Relaxed structures from a DFT study of an adlayer of CH3C on Ir(211)

They can include metastable forms and reference structures, such as a clean host or a free molecule. Learned potentials proposed many of the starting structures, and made any amorphous part.

A slab (C12H18Ir72), relaxed in rev-vdW-DF2 with the first 36 atoms held:
102
Lattice="10.5678 0 0 -2.1136 10.3543 0 0 0 25" pbc="T T F"
Ir 9.511 0.863 6
Ir 7.397 2.589 6
Ir 5.284 4.314 6
Ir 3.17 6.04 6
Ir 1.057 7.766 6
Ir -1.057 9.492 6
Ir 3.523 0 6.788
Ir 1.409 1.726 6.788
Ir -0.705 3.451 6.788
Ir 7.75 5.177 6.788
Ir 5.636 6.903 6.788
Ir 3.523 8.629 6.788
Ir 5.988 0.863 7.575
Ir 3.875 2.589 7.575
Ir 1.761 4.314 7.575
Ir -0.352 6.04 7.575
Ir 8.102 7.766 7.575
Ir 5.988 9.492 7.575
Ir 0 0 8.363
Ir 8.454 1.726 8.363
Ir 6.341 3.451 8.363
Ir 4.227 5.177 8.363
Ir 2.114 6.903 8.363
Ir 0 8.629 8.363
Ir 2.466 0.863 9.151
Ir 0.352 2.589 9.151
Ir 8.806 4.314 9.151
Ir 6.693 6.04 9.151
Ir 4.579 7.766 9.151
Ir 2.466 9.492 9.151
Ir 7.045 0 9.938
Ir 4.932 1.726 9.938
Ir 2.818 3.451 9.938
Ir 0.705 5.177 9.938
Ir -1.409 6.903 9.938
Ir 7.045 8.629 9.938
Ir 9.497 0.846 10.708
Ir 7.382 2.569 10.715
Ir 5.27 4.297 10.707
Ir 3.155 6.021 10.715
Ir 1.043 7.749 10.707
Ir -1.073 9.472 10.716
Ir 1.405 1.715 11.47
Ir 9.854 3.445 11.469
Ir 7.745 5.167 11.469
Ir 5.627 6.896 11.47
Ir 3.518 8.618 11.469
Ir 1.4 10.348 11.469
Ir 5.978 0.85 12.283
Ir 3.888 2.605 12.269
Ir 1.751 4.302 12.283
Ir -0.339 6.056 12.268
Ir 8.092 7.753 12.283
Ir 6.002 9.508 12.269
Ir 10.563 0.014 13.108
Ir 8.469 1.724 13.108
Ir 6.336 3.465 13.108
Ir 4.242 5.175 13.108
Ir 2.109 6.917 13.108
Ir 0.015 8.627 13.108
Ir 2.422 0.809 13.849
Ir 0.312 2.539 13.758
Ir 8.763 4.261 13.849
Ir 6.652 5.99 13.759
Ir 4.535 7.712 13.848
Ir 2.425 9.442 13.759
Ir 7.019 0.025 14.654
Ir 4.962 1.704 14.654
Ir 2.791 3.477 14.654
Ir 0.735 5.156 14.654
Ir 9.132 6.927 14.653
Ir 7.076 8.607 14.655
C 3.16 1.713 15.557
C 9.501 5.164 15.557
C 5.274 8.616 15.557
C 6.32 1.269 15.95
C 2.093 4.721 15.949
C 8.432 8.171 15.95
C 2.784 1.252 16.929
C 9.125 4.701 16.929
C 4.898 8.153 16.929
H 3.091 0.203 17.083
H 1.693 1.319 17.076
H 9.419 3.647 17.076
H 8.035 4.78 17.08
H 5.191 7.1 17.076
H 3.809 8.235 17.081
C 6.682 1.711 17.315
C 2.455 5.165 17.314
C 8.797 8.608 17.316
H 7.762 1.608 17.505
H 6.37 2.751 17.502
H 3.536 5.069 17.5
H 2.136 6.202 17.503
H -0.678 8.602 17.46
H 8.4 9.609 17.55
H 3.279 1.875 17.695
H -0.938 5.314 17.695
H 5.406 8.767 17.694
H 6.149 1.065 18.037
H 1.93 4.513 18.037
H 8.363 7.89 18.036

A slab (C12H18Ir72), relaxed in rev-vdW-DF2 with the first 36 atoms held:
102
Lattice="10.5678 0 0 -2.1136 10.3543 0 0 0 25" pbc="T T F"
Ir 9.511 0.863 6
Ir 7.397 2.589 6
Ir 5.284 4.314 6
Ir 3.17 6.04 6
Ir 1.057 7.766 6
Ir -1.057 9.492 6
Ir 3.523 0 6.788
Ir 1.409 1.726 6.788
Ir -0.705 3.451 6.788
Ir 7.75 5.177 6.788
Ir 5.636 6.903 6.788
Ir 3.523 8.629 6.788
Ir 5.988 0.863 7.575
Ir 3.875 2.589 7.575
Ir 1.761 4.314 7.575
Ir -0.352 6.04 7.575
Ir 8.102 7.766 7.575
Ir 5.988 9.492 7.575
Ir 0 0 8.363
Ir 8.454 1.726 8.363
Ir 6.341 3.451 8.363
Ir 4.227 5.177 8.363
Ir 2.114 6.903 8.363
Ir 0 8.629 8.363
Ir 2.466 0.863 9.151
Ir 0.352 2.589 9.151
Ir 8.806 4.314 9.151
Ir 6.693 6.04 9.151
Ir 4.579 7.766 9.151
Ir 2.466 9.492 9.151
Ir 7.045 0 9.938
Ir 4.932 1.726 9.938
Ir 2.818 3.451 9.938
Ir 0.705 5.177 9.938
Ir -1.409 6.903 9.938
Ir 7.045 8.629 9.938
Ir 9.497 0.846 10.707
Ir 7.382 2.569 10.716
Ir 5.27 4.297 10.707
Ir 3.155 6.021 10.716
Ir 1.043 7.749 10.707
Ir -1.072 9.472 10.716
Ir 1.405 1.716 11.47
Ir 9.854 3.445 11.469
Ir 7.745 5.167 11.469
Ir 5.627 6.896 11.469
Ir 3.518 8.618 11.469
Ir 1.4 10.348 11.47
Ir 5.978 0.851 12.283
Ir 3.888 2.605 12.269
Ir 1.751 4.302 12.283
Ir -0.339 6.056 12.269
Ir 8.092 7.753 12.283
Ir 6.002 9.508 12.269
Ir 10.563 0.014 13.108
Ir 8.469 1.724 13.108
Ir 6.336 3.466 13.108
Ir 4.242 5.175 13.108
Ir 2.109 6.917 13.108
Ir 0.015 8.627 13.108
Ir 2.422 0.809 13.849
Ir 0.312 2.539 13.759
Ir 8.763 4.261 13.848
Ir 6.653 5.991 13.758
Ir 4.535 7.712 13.849
Ir 2.425 9.442 13.759
Ir 7.018 0.025 14.654
Ir 4.962 1.705 14.654
Ir 2.791 3.478 14.655
Ir 0.734 5.156 14.653
Ir 9.132 6.929 14.654
Ir 7.075 8.607 14.654
C 3.16 1.714 15.557
C 9.501 5.165 15.557
C 5.274 8.616 15.557
C 2.094 4.721 15.949
C 8.435 8.173 15.949
C 6.319 1.268 15.95
C 2.784 1.254 16.929
C 9.122 4.704 16.929
C 4.896 8.155 16.929
H 3.074 0.2 17.079
H 1.694 1.339 17.081
H 9.424 3.654 17.082
H 8.031 4.775 17.074
H 5.18 7.098 17.075
H 3.808 8.245 17.082
C 6.679 1.707 17.317
C 2.452 5.169 17.313
C 8.795 8.619 17.313
H 7.764 1.631 17.494
H 6.341 2.736 17.519
H 3.51 4.973 17.549
H 2.234 6.24 17.453
H -0.703 8.467 17.526
H 8.532 9.677 17.474
H 3.29 1.869 17.694
H -0.95 5.327 17.694
H 5.408 8.764 17.694
H 6.174 1.038 18.037
H 1.831 4.607 18.035
H 8.215 8.017 18.036

A slab (C16H24Ir72), relaxed in rev-vdW-DF2 with the first 36 atoms held:
112
Lattice="10.5678 0 0 -2.1136 10.3543 0 0 0 25" pbc="T T F"
Ir 9.511 0.863 6
Ir 7.397 2.589 6
Ir 5.284 4.314 6
Ir 3.17 6.04 6
Ir 1.057 7.766 6
Ir -1.057 9.492 6
Ir 3.523 0 6.788
Ir 1.409 1.726 6.788
Ir -0.705 3.451 6.788
Ir 7.75 5.177 6.788
Ir 5.636 6.903 6.788
Ir 3.523 8.629 6.788
Ir 5.988 0.863 7.575
Ir 3.875 2.589 7.575
Ir 1.761 4.314 7.575
Ir -0.352 6.04 7.575
Ir 8.102 7.766 7.575
Ir 5.988 9.492 7.575
Ir 0 0 8.363
Ir 8.454 1.726 8.363
Ir 6.341 3.451 8.363
Ir 4.227 5.177 8.363
Ir 2.114 6.903 8.363
Ir 0 8.629 8.363
Ir 2.466 0.863 9.151
Ir 0.352 2.589 9.151
Ir 8.806 4.314 9.151
Ir 6.693 6.04 9.151
Ir 4.579 7.766 9.151
Ir 2.466 9.492 9.151
Ir 7.045 0 9.938
Ir 4.932 1.726 9.938
Ir 2.818 3.451 9.938
Ir 0.705 5.177 9.938
Ir -1.409 6.903 9.938
Ir 7.045 8.629 9.938
Ir 9.495 0.853 10.717
Ir 7.391 2.581 10.729
Ir 5.277 4.297 10.717
Ir 3.166 6.033 10.703
Ir 1.05 7.757 10.706
Ir -1.062 9.486 10.703
Ir 1.404 1.715 11.466
Ir 9.852 3.453 11.476
Ir 7.753 5.166 11.476
Ir 5.627 6.896 11.466
Ir 3.516 8.621 11.465
Ir 1.403 10.347 11.466
Ir 5.992 0.867 12.299
Ir 3.89 2.6 12.264
Ir 1.753 4.307 12.268
Ir -0.348 6.045 12.276
Ir 8.096 7.756 12.268
Ir 5.997 9.508 12.264
Ir 4.211 5.189 13.076
Ir 2.112 6.914 13.103
Ir 0.012 8.63 13.102
Ir -2.099 10.341 13.076
Ir 8.44 1.661 13.224
Ir 6.28 3.425 13.224
Ir 2.41 0.816 13.849
Ir 0.334 2.553 13.803
Ir 6.662 6.015 13.802
Ir 4.545 7.702 13.848
Ir 2.412 9.425 13.751
Ir 8.786 4.29 14.131
Ir 2.789 3.465 14.648
Ir 7.064 8.603 14.648
Ir 4.88 1.62 14.681
Ir 0.793 5.226 14.667
Ir -1.379 7 14.667
Ir 4.838 10.282 14.681
C 9.254 2.434 14.92
C 6.875 4.377 14.921
C 3.072 1.705 15.588
C 5.282 8.526 15.588
C -0.872 5.405 15.757
C 2.139 4.72 15.957
C 8.426 8.219 15.956
C 5.952 0.818 16.073
H 9.373 0.833 16.307
C 9.241 1.928 16.323
H 5.282 4.176 16.308
C 6.381 4.265 16.323
H 8.295 2.149 16.842
H 6.786 3.383 16.843
C 2.616 1.27 16.942
H 10.068 2.377 16.896
H 6.655 5.166 16.896
C 4.944 7.991 16.941
H 1.524 1.385 17.034
H 5.269 6.942 17.03
H 2.861 0.208 17.117
H 3.855 8.023 17.114
C -1.027 5.217 17.232
C 2.482 5.1 17.346
C 8.732 8.636 17.343
H 3.564 5.021 17.539
H 8.474 9.693 17.519
C 5.887 0.738 17.552
H -0.695 4.223 17.566
H 8.501 5.357 17.564
H 2.143 6.12 17.591
H -0.777 8.473 17.601
H 3.094 1.874 17.734
H 5.442 8.576 17.734
H -0.408 5.966 17.753
H 3.096 10.266 17.835
H 6.872 0.521 17.997
H 5.482 1.66 17.997
H 1.973 4.401 18.035
H 8.117 8.029 18.034

A slab (C16H24Ir72), relaxed in rev-vdW-DF2 with the first 36 atoms held:
112
Lattice="10.5678 0 0 -2.1136 10.3543 0 0 0 25" pbc="T T F"
Ir 9.511 0.863 6
Ir 7.397 2.589 6
Ir 5.284 4.314 6
Ir 3.17 6.04 6
Ir 1.057 7.766 6
Ir -1.057 9.492 6
Ir 3.523 0 6.788
Ir 1.409 1.726 6.788
Ir -0.705 3.451 6.788
Ir 7.75 5.177 6.788
Ir 5.636 6.903 6.788
Ir 3.523 8.629 6.788
Ir 5.988 0.863 7.575
Ir 3.875 2.589 7.575
Ir 1.761 4.314 7.575
Ir -0.352 6.04 7.575
Ir 8.102 7.766 7.575
Ir 5.988 9.492 7.575
Ir 0 0 8.363
Ir 8.454 1.726 8.363
Ir 6.341 3.451 8.363
Ir 4.227 5.177 8.363
Ir 2.114 6.903 8.363
Ir 0 8.629 8.363
Ir 2.466 0.863 9.151
Ir 0.352 2.589 9.151
Ir 8.806 4.314 9.151
Ir 6.693 6.04 9.151
Ir 4.579 7.766 9.151
Ir 2.466 9.492 9.151
Ir 7.045 0 9.938
Ir 4.932 1.726 9.938
Ir 2.818 3.451 9.938
Ir 0.705 5.177 9.938
Ir -1.409 6.903 9.938
Ir 7.045 8.629 9.938
Ir 9.509 0.859 10.721
Ir 7.395 2.575 10.718
Ir 5.27 4.297 10.7
Ir 3.158 6.035 10.718
Ir 1.053 7.763 10.721
Ir -1.068 9.478 10.706
Ir 1.386 1.73 11.498
Ir 9.86 3.449 11.459
Ir 7.739 5.167 11.459
Ir 5.629 6.89 11.459
Ir 3.521 8.625 11.459
Ir 1.418 10.333 11.498
Ir 6.005 0.87 12.274
Ir 3.863 2.574 12.255
Ir 1.765 4.332 12.274
Ir -0.35 6.036 12.288
Ir 8.115 7.782 12.256
Ir 5.984 9.493 12.289
Ir 6.331 3.469 13.077
Ir 4.247 5.171 13.077
Ir -0.028 8.653 13.108
Ir -2.084 10.332 13.108
Ir 8.417 1.684 13.21
Ir 2.08 6.858 13.209
Ir 2.427 0.816 13.778
Ir 8.766 4.285 13.798
Ir 6.667 6.008 13.836
Ir 4.558 7.72 13.797
Ir 0.334 2.535 14.007
Ir 2.417 9.463 14.007
Ir 4.913 1.775 14.63
Ir 2.87 3.443 14.63
Ir 0.664 5.154 14.702
Ir -1.387 6.878 14.664
Ir 7.016 8.645 14.664
Ir 4.917 10.31 14.702
C 9.054 2.621 14.887
C 2.871 7.67 14.887
C 7.376 6.877 15.569
C 5.28 0.135 15.703
C 1.189 3.475 15.703
C 4.293 3.1 15.891
C -0.274 6.16 16.063
C 6.089 9.59 16.064
H 7.519 2.345 16.33
C 8.609 2.51 16.307
H 2.905 6.11 16.329
C 2.851 7.211 16.306
H 9.104 1.674 16.822
H 8.832 3.445 16.847
H 1.932 7.529 16.822
H 3.722 7.616 16.847
C 6.968 6.377 16.915
H 7.252 5.318 17.036
H 5.874 6.446 17.037
C 1.1 3.055 17.136
C 2.772 10.317 17.136
H 1.345 1.984 17.236
C 4.679 3.574 17.238
H 1.673 10.342 17.234
H 5.762 3.476 17.418
H 4.377 4.619 17.412
C -0.268 6.213 17.546
C 6.136 9.603 17.546
H 0.11 3.223 17.579
H 3.134 9.38 17.578
H 5.302 0.79 17.734
H 1.828 3.629 17.734
H 7.446 6.96 17.721
H -1.041 5.525 17.933
H -0.522 7.222 17.912
H 5.606 8.713 17.93
H 7.173 9.544 17.915
H 7.758 0.135 17.975
H 4.16 2.948 17.987
H 0.697 5.901 17.974

A slab (C16H24Ir72), relaxed in rev-vdW-DF2 with the first 36 atoms held:
112
Lattice="10.5678 0 0 -2.1136 10.3543 0 0 0 25" pbc="T T F"
Ir 9.511 0.863 6
Ir 7.397 2.589 6
Ir 5.284 4.314 6
Ir 3.17 6.04 6
Ir 1.057 7.766 6
Ir -1.057 9.492 6
Ir 3.523 0 6.788
Ir 1.409 1.726 6.788
Ir -0.705 3.451 6.788
Ir 7.75 5.177 6.788
Ir 5.636 6.903 6.788
Ir 3.523 8.629 6.788
Ir 5.988 0.863 7.575
Ir 3.875 2.589 7.575
Ir 1.761 4.314 7.575
Ir -0.352 6.04 7.575
Ir 8.102 7.766 7.575
Ir 5.988 9.492 7.575
Ir 0 0 8.363
Ir 8.454 1.726 8.363
Ir 6.341 3.451 8.363
Ir 4.227 5.177 8.363
Ir 2.114 6.903 8.363
Ir 0 8.629 8.363
Ir 2.466 0.863 9.151
Ir 0.352 2.589 9.151
Ir 8.806 4.314 9.151
Ir 6.693 6.04 9.151
Ir 4.579 7.766 9.151
Ir 2.466 9.492 9.151
Ir 7.045 0 9.938
Ir 4.932 1.726 9.938
Ir 2.818 3.451 9.938
Ir 0.705 5.177 9.938
Ir -1.409 6.903 9.938
Ir 7.045 8.629 9.938
Ir 9.501 0.849 10.716
Ir 7.394 2.575 10.72
Ir 5.278 4.309 10.701
Ir 3.16 6.033 10.706
Ir 1.056 7.76 10.72
Ir -1.064 9.477 10.719
Ir 3.522 0.001 11.466
Ir 1.373 1.723 11.489
Ir 9.859 3.45 11.461
Ir 7.734 5.167 11.454
Ir 5.628 6.902 11.473
Ir 3.492 8.633 11.492
Ir 6.003 0.872 12.272
Ir 3.874 2.573 12.26
Ir 1.77 4.327 12.265
Ir -0.35 6.038 12.287
Ir 8.123 7.774 12.26
Ir 5.985 9.484 12.282
Ir 6.323 3.465 13.076
Ir 4.231 5.201 13.098
Ir 2.135 6.877 13.113
Ir 8.448 10.342 13.079
Ir 8.425 1.685 13.21
Ir -0.032 8.601 13.207
Ir 2.433 0.855 13.803
Ir 8.768 4.279 13.791
Ir 6.656 5.988 13.84
Ir 4.524 7.715 13.767
Ir 0.35 2.563 14
Ir 2.427 9.449 14.036
Ir 2.904 3.456 14.633
Ir 4.959 1.775 14.665
Ir 0.729 5.212 14.698
Ir 9.143 6.81 14.667
Ir 7.011 8.605 14.651
Ir 4.934 10.262 14.675
C 9.068 2.627 14.885
C 0.565 9.548 14.895
C 7.344 6.839 15.584
C 5.352 0.108 15.72
C 1.21 3.514 15.688
C 4.271 3.052 15.935
C 6.134 9.583 16.05
C -0.259 6.143 16.063
H 7.531 2.321 16.321
C 8.617 2.511 16.302
H -1.002 9.203 16.287
C 0.079 9.424 16.301
H 2.338 0.018 16.843
H 9.131 1.69 16.823
H 8.814 3.452 16.842
H 0.601 8.62 16.842
C 6.919 6.344 16.926
H 7.184 5.28 17.043
H 5.825 6.435 17.044
C 1.101 3.106 17.123
H 1.352 2.037 17.237
C 3.019 10.189 17.172
C 4.616 3.484 17.308
H 3.114 9.113 17.398
H 4.147 0.174 17.517
H 0.101 3.263 17.547
H 5.705 3.46 17.477
H 4.232 4.491 17.536
C -0.257 6.174 17.546
C 6.248 9.592 17.528
H 1.812 3.692 17.728
H 7.406 6.911 17.738
H 5.885 0.38 17.764
H 7.29 9.425 17.849
H -0.848 5.319 17.924
H -0.723 7.089 17.944
H 5.638 8.767 17.938
H 7.995 0.172 17.98
H 4.16 2.774 18.023
H 0.761 6.074 17.956

A slab (C16H24Ir72), relaxed in rev-vdW-DF2 with the first 36 atoms held:
112
Lattice="10.5678 0 0 -2.1136 10.3543 0 0 0 25" pbc="T T F"
Ir 9.511 0.863 6
Ir 7.397 2.589 6
Ir 5.284 4.314 6
Ir 3.17 6.04 6
Ir 1.057 7.766 6
Ir -1.057 9.492 6
Ir 3.523 0 6.788
Ir 1.409 1.726 6.788
Ir -0.705 3.451 6.788
Ir 7.75 5.177 6.788
Ir 5.636 6.903 6.788
Ir 3.523 8.629 6.788
Ir 5.988 0.863 7.575
Ir 3.875 2.589 7.575
Ir 1.761 4.314 7.575
Ir -0.352 6.04 7.575
Ir 8.102 7.766 7.575
Ir 5.988 9.492 7.575
Ir 0 0 8.363
Ir 8.454 1.726 8.363
Ir 6.341 3.451 8.363
Ir 4.227 5.177 8.363
Ir 2.114 6.903 8.363
Ir 0 8.629 8.363
Ir 2.466 0.863 9.151
Ir 0.352 2.589 9.151
Ir 8.806 4.314 9.151
Ir 6.693 6.04 9.151
Ir 4.579 7.766 9.151
Ir 2.466 9.492 9.151
Ir 7.045 0 9.938
Ir 4.932 1.726 9.938
Ir 2.818 3.451 9.938
Ir 0.705 5.177 9.938
Ir -1.409 6.903 9.938
Ir 7.045 8.629 9.938
Ir 9.506 0.86 10.702
Ir 7.378 2.58 10.717
Ir 5.279 4.308 10.732
Ir 3.166 6.019 10.717
Ir 1.055 7.76 10.703
Ir -1.059 9.489 10.707
Ir 1.401 1.72 11.475
Ir 9.857 3.447 11.466
Ir 7.738 5.186 11.473
Ir 5.647 6.894 11.473
Ir 3.52 8.622 11.466
Ir 1.405 10.346 11.475
Ir 5.982 0.876 12.265
Ir 3.881 2.595 12.282
Ir 1.775 4.311 12.265
Ir -0.366 6.036 12.265
Ir 8.109 7.774 12.273
Ir 5.987 9.477 12.265
Ir 0.015 0.003 13.096
Ir 8.465 1.72 13.067
Ir 2.105 6.912 13.067
Ir -0.001 8.643 13.096
Ir 6.3 3.377 13.231
Ir 4.163 5.123 13.229
Ir 2.4 0.781 13.833
Ir 8.763 4.281 13.805
Ir 4.555 7.717 13.805
Ir 0.252 2.565 13.853
Ir 2.462 9.388 13.85
Ir 6.665 6.007 14.141
Ir 0.68 5.239 14.62
Ir 4.997 10.343 14.62
Ir 4.852 1.596 14.662
Ir 2.708 3.349 14.659
Ir -1.333 6.957 14.665
Ir 7.083 8.715 14.664
C 7.114 4.139 14.927
C 4.745 6.072 14.926
C 3.061 1.594 15.599
C 0.888 3.496 15.58
C 3.248 10.194 15.578
C 7.575 7.123 15.761
C 0.031 6.485 15.942
C 6.354 9.964 15.937
H 7.342 2.538 16.291
C 7.041 3.598 16.314
C 4.227 5.886 16.311
H 3.13 5.988 16.289
H 6.019 3.645 16.726
H 4.46 4.885 16.712
C 2.61 1.064 16.919
C 0.33 3.241 16.95
C 3.105 9.579 16.94
H 1.515 1.041 16.972
H 7.723 4.141 16.989
H 4.636 6.647 16.995
H 2.95 0.034 17.065
H 0.052 2.19 17.106
H -0.586 3.838 17.082
H 3.889 8.818 17.076
H 2.141 9.067 17.073
C 7.428 6.951 17.238
C 8.773 0.032 17.322
C 0.372 6.86 17.333
H 8.523 1.091 17.495
H 1.452 6.774 17.533
H 7.75 5.957 17.582
H 6.392 7.105 17.578
H 0.029 7.878 17.58
H 7.715 10.209 17.586
H 1.053 3.532 17.731
H 8.057 7.699 17.748
H 3.213 10.338 17.733
H 2.992 1.681 17.752
H -0.142 6.161 18.018
H 6.037 9.79 18.015

A slab (C18H27Ir72), relaxed in rev-vdW-DF2 with the first 36 atoms held:
117
Lattice="10.5678 0 0 -2.1136 10.3543 0 0 0 25" pbc="T T F"
Ir 9.511 0.863 6
Ir 7.397 2.589 6
Ir 5.284 4.314 6
Ir 3.17 6.04 6
Ir 1.057 7.766 6
Ir -1.057 9.492 6
Ir 3.523 0 6.788
Ir 1.409 1.726 6.788
Ir -0.705 3.451 6.788
Ir 7.75 5.177 6.788
Ir 5.636 6.903 6.788
Ir 3.523 8.629 6.788
Ir 5.988 0.863 7.575
Ir 3.875 2.589 7.575
Ir 1.761 4.314 7.575
Ir -0.352 6.04 7.575
Ir 8.102 7.766 7.575
Ir 5.988 9.492 7.575
Ir 0 0 8.363
Ir 8.454 1.726 8.363
Ir 6.341 3.451 8.363
Ir 4.227 5.177 8.363
Ir 2.114 6.903 8.363
Ir 0 8.629 8.363
Ir 2.466 0.863 9.151
Ir 0.352 2.589 9.151
Ir 8.806 4.314 9.151
Ir 6.693 6.04 9.151
Ir 4.579 7.766 9.151
Ir 2.466 9.492 9.151
Ir 7.045 0 9.938
Ir 4.932 1.726 9.938
Ir 2.818 3.451 9.938
Ir 0.705 5.177 9.938
Ir -1.409 6.903 9.938
Ir 7.045 8.629 9.938
Ir 9.512 0.861 10.71
Ir 7.396 2.577 10.717
Ir 5.279 4.31 10.693
Ir 3.157 6.035 10.715
Ir 1.058 7.767 10.725
Ir -1.064 9.478 10.715
Ir 1.376 1.728 11.495
Ir 9.858 3.45 11.459
Ir 7.735 5.168 11.453
Ir 5.631 6.894 11.465
Ir 3.51 8.628 11.473
Ir 1.413 10.348 11.481
Ir 5.998 0.863 12.28
Ir 3.872 2.576 12.255
Ir 1.764 4.329 12.271
Ir -0.342 6.048 12.296
Ir 8.121 7.775 12.257
Ir 5.985 9.492 12.28
Ir 6.326 3.466 13.072
Ir 4.244 5.17 13.071
Ir 8.447 10.342 13.074
Ir 8.421 1.683 13.205
Ir 2.1 6.838 13.226
Ir -0.059 8.615 13.224
Ir 2.437 0.854 13.803
Ir 8.763 4.275 13.787
Ir 6.655 5.994 13.834
Ir 4.553 7.728 13.796
Ir 0.335 2.541 14.011
Ir 2.415 9.454 14.147
Ir 2.877 3.447 14.636
Ir 4.96 1.804 14.658
Ir 0.667 5.144 14.711
Ir 9.128 6.809 14.677
Ir 7.013 8.613 14.655
Ir 4.949 10.312 14.698
C 9.052 2.622 14.884
C 2.912 7.606 14.927
C 0.497 9.573 14.928
C 7.324 6.843 15.585
C 1.194 3.462 15.71
C 5.4 0.216 15.784
C 4.267 3.084 15.926
C -0.339 6.063 16.079
C 6.146 9.601 16.054
H 7.507 2.363 16.322
C 8.598 2.522 16.301
H 3.059 6.025 16.338
C 2.921 7.119 16.336
H -1.107 9.345 16.3
C -0.011 9.47 16.326
H 9.089 1.69 16.827
H 8.822 3.46 16.834
H 2.332 0.039 16.882
C 6.893 6.348 16.926
H 1.983 7.347 16.866
H 3.757 7.583 16.886
H 0.424 8.618 16.871
H 7.154 5.284 17.043
H 5.801 6.439 17.04
C 1.099 3.049 17.144
C 5.17 0.068 17.253
H 1.381 1.988 17.256
C 4.616 3.512 17.3
H 4.143 0.337 17.535
H 5.702 3.46 17.481
H 4.26 4.53 17.528
C 6.263 9.614 17.533
H 0.097 3.177 17.572
C -0.386 6.044 17.563
H 3.251 9.403 17.617
H 7.376 6.914 17.741
H 5.846 0.752 17.793
H 1.796 3.652 17.75
H 9.484 5.254 17.896
H 5.693 8.761 17.946
H 7.311 9.488 17.853
H 7.969 0.174 17.989
H 4.131 2.821 18.015
H 0.597 5.82 18.008
H -0.763 6.995 17.974

A slab (C18H27Ir72), relaxed in rev-vdW-DF2 with the first 36 atoms held:
117
Lattice="10.5678 0 0 -2.1136 10.3543 0 0 0 25" pbc="T T F"
Ir 9.511 0.863 6
Ir 7.397 2.589 6
Ir 5.284 4.314 6
Ir 3.17 6.04 6
Ir 1.057 7.766 6
Ir -1.057 9.492 6
Ir 3.523 0 6.788
Ir 1.409 1.726 6.788
Ir -0.705 3.451 6.788
Ir 7.75 5.177 6.788
Ir 5.636 6.903 6.788
Ir 3.523 8.629 6.788
Ir 5.988 0.863 7.575
Ir 3.875 2.589 7.575
Ir 1.761 4.314 7.575
Ir -0.352 6.04 7.575
Ir 8.102 7.766 7.575
Ir 5.988 9.492 7.575
Ir 0 0 8.363
Ir 8.454 1.726 8.363
Ir 6.341 3.451 8.363
Ir 4.227 5.177 8.363
Ir 2.114 6.903 8.363
Ir 0 8.629 8.363
Ir 2.466 0.863 9.151
Ir 0.352 2.589 9.151
Ir 8.806 4.314 9.151
Ir 6.693 6.04 9.151
Ir 4.579 7.766 9.151
Ir 2.466 9.492 9.151
Ir 7.045 0 9.938
Ir 4.932 1.726 9.938
Ir 2.818 3.451 9.938
Ir 0.705 5.177 9.938
Ir -1.409 6.903 9.938
Ir 7.045 8.629 9.938
Ir 9.498 0.858 10.715
Ir 7.399 2.59 10.725
Ir 5.277 4.301 10.715
Ir 3.171 6.038 10.71
Ir 1.055 7.754 10.717
Ir -1.062 9.487 10.693
Ir 1.404 1.717 11.465
Ir 9.851 3.451 11.474
Ir 7.754 5.17 11.481
Ir 5.603 6.905 11.495
Ir 3.518 8.627 11.459
Ir 1.394 10.345 11.453
Ir 5.998 0.871 12.296
Ir 3.894 2.598 12.257
Ir 1.758 4.314 12.28
Ir -0.343 6.04 12.28
Ir 8.099 7.754 12.255
Ir 5.991 9.507 12.271
Ir 4.22 5.165 13.074
Ir -0.015 8.643 13.072
Ir -2.097 10.347 13.071
Ir 8.44 1.661 13.226
Ir 6.282 3.438 13.224
Ir 2.08 6.86 13.205
Ir 2.428 0.817 13.834
Ir 0.325 2.551 13.796
Ir 6.664 6.032 13.802
Ir 2.423 9.453 13.787
Ir 4.562 7.718 14.011
Ir 8.756 4.277 14.147
Ir 7.104 8.624 14.636
Ir 4.901 1.631 14.677
Ir 2.786 3.436 14.655
Ir 0.721 5.135 14.698
Ir -1.381 6.982 14.658
Ir 4.894 10.321 14.711
C 9.252 2.429 14.927
C 6.838 4.396 14.928
C 2.711 7.799 14.884
C 3.097 1.666 15.585
C 5.421 8.639 15.71
C -0.941 5.393 15.784
C 8.495 8.262 15.926
C 6.001 0.886 16.079
C 1.918 4.424 16.054
H 9.396 0.849 16.34
C 9.259 1.944 16.336
H 5.233 4.168 16.3
C 6.329 4.293 16.326
H 1.165 7.542 16.32
C 2.256 7.7 16.301
H 2.745 6.867 16.826
H 2.481 8.637 16.834
C 2.666 1.172 16.927
H 8.322 2.174 16.866
H -0.472 2.407 16.887
H 6.764 3.441 16.871
H 6.558 5.216 16.882
H 2.924 0.107 17.043
H 1.574 1.267 17.041
C 5.325 8.225 17.143
C 9.395 5.247 17.252
H 5.608 7.164 17.255
C -1.724 8.691 17.299
C 2.033 4.435 17.534
H 8.369 5.522 17.534
H -0.642 8.606 17.494
H 8.518 9.721 17.513
C 5.955 0.867 17.563
H 9.585 4.228 17.619
H 4.322 8.351 17.57
H 3.152 1.737 17.741
H -0.494 5.929 17.792
H 6.021 8.829 17.75
H 5.26 0.075 17.896
H 1.459 3.585 17.945
H 3.08 4.305 17.855
H 6.938 0.646 18.008
H 5.575 1.817 17.974
H 1.629 5.352 17.988
H 8.328 8.024 18.014
